Relaxed structures: Fm-3m SrO(100) on Fm-3m HfO2(110)

4 cells of SrO(100) on 3 of HfO2(110), with [011] along [1-10]; the film is strained by +3.8% and −2.1% in the plane and −0.3% along its normal. The learned potential PET-MAD placed the film on the substrate, for up to three pairs of terminations. DFT then relaxed up to 6 Å on each side of the interface, with the rest of the substrate held and the rest of the film rigid, and the same atoms of each slab alone.

The interface (33 Hf, 94 O and 28 Sr atoms), relaxed in r2SCAN+rVV10:
155
Lattice="3.5624 0 0 0 15.1138 0 0 0 50.4" pbc="T T F"
O 1.782 1.212 7.386
O 1.782 3.824 7.383
O 1.782 6.25 7.386
O 1.782 8.862 7.383
O 1.782 11.287 7.386
O 1.782 13.9 7.383
Hf 0.001 5.034 7.641
Hf 0.001 10.072 7.641
Hf 0.001 15.11 7.641
Hf 1.783 2.517 9.038
Hf 1.783 7.554 9.038
Hf 1.783 12.592 9.038
O 0.001 1.262 9.21
O 0.002 3.763 9.209
O 0.001 6.3 9.21
O 0.002 8.801 9.209
O 0.001 11.338 9.21
O 0.002 13.839 9.209
O 1.782 1.262 10.99
O 1.782 3.783 10.99
O 1.782 6.3 10.99
O 1.782 8.821 10.99
O 1.782 11.338 10.99
O 1.782 13.859 10.99
Hf 3.561 0 11.062
Hf 3.561 5.038 11.062
Hf 3.561 10.076 11.062
O 0 1.259 12.776
Hf 1.781 2.519 12.776
O 0 3.779 12.776
O 0 6.297 12.776
Hf 1.781 7.557 12.776
O 0 8.816 12.776
O 0 11.335 12.776
Hf 1.781 12.595 12.776
O 0 13.854 12.776
Hf 0 0 14.557
O 1.781 1.259 14.557
O 1.781 3.779 14.557
Hf 0 5.038 14.557
O 1.781 6.297 14.557
O 1.781 8.816 14.557
Hf 0 10.076 14.557
O 1.781 11.335 14.557
O 1.781 13.854 14.557
O 0 1.259 16.338
Hf 1.781 2.519 16.338
O 0 3.779 16.338
O 0 6.297 16.338
Hf 1.781 7.557 16.338
O 0 8.816 16.338
O 0 11.335 16.338
Hf 1.781 12.595 16.338
O 0 13.854 16.338
Hf 0 0 18.119
O 1.781 1.259 18.119
O 1.781 3.779 18.119
Hf 0 5.038 18.119
O 1.781 6.297 18.119
O 1.781 8.816 18.119
Hf 0 10.076 18.119
O 1.781 11.335 18.119
O 1.781 13.854 18.119
O 0 1.259 19.9
Hf 1.781 2.519 19.9
O 0 3.779 19.9
O 0 6.297 19.9
Hf 1.781 7.557 19.9
O 0 8.816 19.9
O 0 11.335 19.9
Hf 1.781 12.595 19.9
O 0 13.854 19.9
Hf 0 0.019 21.641
Hf 0 10.075 21.644
O 1.781 1.404 21.67
O 1.781 3.949 21.686
Hf 0 5.097 21.674
O 1.781 8.999 21.692
O 1.781 11.511 21.681
O 1.781 14.019 21.68
O 1.781 6.49 21.758
O 3.562 1.142 23.445
O 3.562 3.625 23.447
O 3.562 11.228 23.431
Hf 1.781 2.447 23.499
Hf 1.781 12.597 23.492
O 3.562 13.73 23.461
O 3.561 6.146 23.563
O 3.561 8.673 23.583
Hf 1.78 7.491 23.762
Hf 0 4.812 25.146
Hf 3.562 10.17 25.136
O 1.78 1.242 25.218
O 1.781 3.731 25.228
O 1.781 11.402 25.208
Hf 0 15.072 25.169
O 1.781 13.902 25.255
O 1.78 6.205 25.411
O 1.781 8.932 25.406
O 0 0.041 27.265
Sr 1.782 2.25 27.314
O 0 4.141 27.347
O 3.562 10.894 27.331
Sr 1.781 12.747 27.291
Sr 1.781 5.881 27.809
Sr 1.781 9.146 27.819
O 0 7.52 28.079
Sr 0.001 15.082 29.857
O 1.782 1.898 30.015
O 1.782 13.138 29.992
Sr 0.001 3.752 30.205
Sr 0 11.289 30.207
O 1.782 5.575 30.328
O 1.782 9.469 30.328
Sr 3.562 7.516 30.385
Sr 1.782 1.853 32.779
O 0.001 3.742 32.779
Sr 1.782 5.631 32.779
O 0.001 7.52 32.779
Sr 1.782 9.409 32.779
O 0.001 11.299 32.779
Sr 1.782 13.188 32.779
O 0.001 15.077 32.779
O 1.782 1.853 35.346
Sr 0.001 3.742 35.346
O 1.782 5.631 35.346
Sr 0.001 7.52 35.346
O 1.782 9.409 35.346
Sr 0.001 11.299 35.346
O 1.782 13.188 35.346
Sr 0.001 15.077 35.346
Sr 1.782 1.853 37.913
O 0.001 3.742 37.913
Sr 1.782 5.631 37.913
O 0.001 7.52 37.913
Sr 1.782 9.409 37.913
O 0.001 11.299 37.913
Sr 1.782 13.188 37.913
O 0.001 15.077 37.913
O 1.779 1.852 40.481
Sr 0.002 3.743 40.479
O 1.779 5.631 40.481
Sr 0.002 7.522 40.479
O 1.779 9.409 40.481
Sr 0.002 11.3 40.479
O 1.779 13.188 40.481
Sr 0.002 15.079 40.479
O 3.56 3.736 42.947
O 3.56 7.514 42.947
O 3.56 11.293 42.947
O 3.56 15.071 42.947
Sr 1.78 1.852 43.013
Sr 1.78 5.631 43.013
Sr 1.78 9.409 43.013
Sr 1.78 13.188 43.013

The strained slab of Fm-3m SrO(100) alone (28 O and 28 Sr atoms), relaxed in r2SCAN+rVV10:
56
Lattice="3.5624 0 0 0 15.1138 0 0 0 28.8" pbc="T T F"
Sr 1.784 1.853 6.745
Sr 1.784 5.631 6.745
Sr 1.784 9.41 6.745
Sr 1.784 13.188 6.745
O 0.002 3.739 6.802
O 0.002 7.518 6.802
O 0.002 11.296 6.802
O 0.002 15.075 6.802
O 1.783 1.853 9.251
Sr 0.003 3.742 9.277
O 1.783 5.631 9.251
Sr 0.003 7.52 9.277
O 1.783 9.409 9.251
Sr 0.003 11.299 9.277
O 1.783 13.188 9.251
Sr 0.003 15.077 9.277
Sr 1.784 1.853 11.834
O 0.003 3.742 11.834
Sr 1.784 5.631 11.834
O 0.003 7.521 11.834
Sr 1.784 9.41 11.834
O 0.003 11.299 11.834
Sr 1.784 13.188 11.834
O 0.003 15.077 11.834
O 1.784 1.853 14.4
Sr 0.003 3.742 14.4
O 1.784 5.631 14.4
Sr 0.003 7.521 14.4
O 1.784 9.41 14.4
Sr 0.003 11.299 14.4
O 1.784 13.188 14.4
Sr 0.003 15.077 14.4
Sr 1.784 1.853 16.967
O 0.003 3.742 16.967
Sr 1.784 5.631 16.967
O 0.003 7.521 16.967
Sr 1.784 9.41 16.967
O 0.003 11.299 16.967
Sr 1.784 13.188 16.967
O 0.003 15.077 16.967
O 1.782 1.853 19.535
Sr 0.005 3.744 19.534
O 1.782 5.631 19.535
Sr 0.005 7.522 19.534
O 1.782 9.409 19.535
Sr 0.005 11.301 19.534
O 1.782 13.188 19.535
Sr 0.005 15.079 19.534
O 0.001 3.736 22.001
O 0.001 7.515 22.001
O 0.001 11.293 22.001
O 0.001 15.072 22.001
Sr 1.783 1.853 22.067
Sr 1.783 5.631 22.067
Sr 1.783 9.41 22.067
Sr 1.783 13.188 22.067
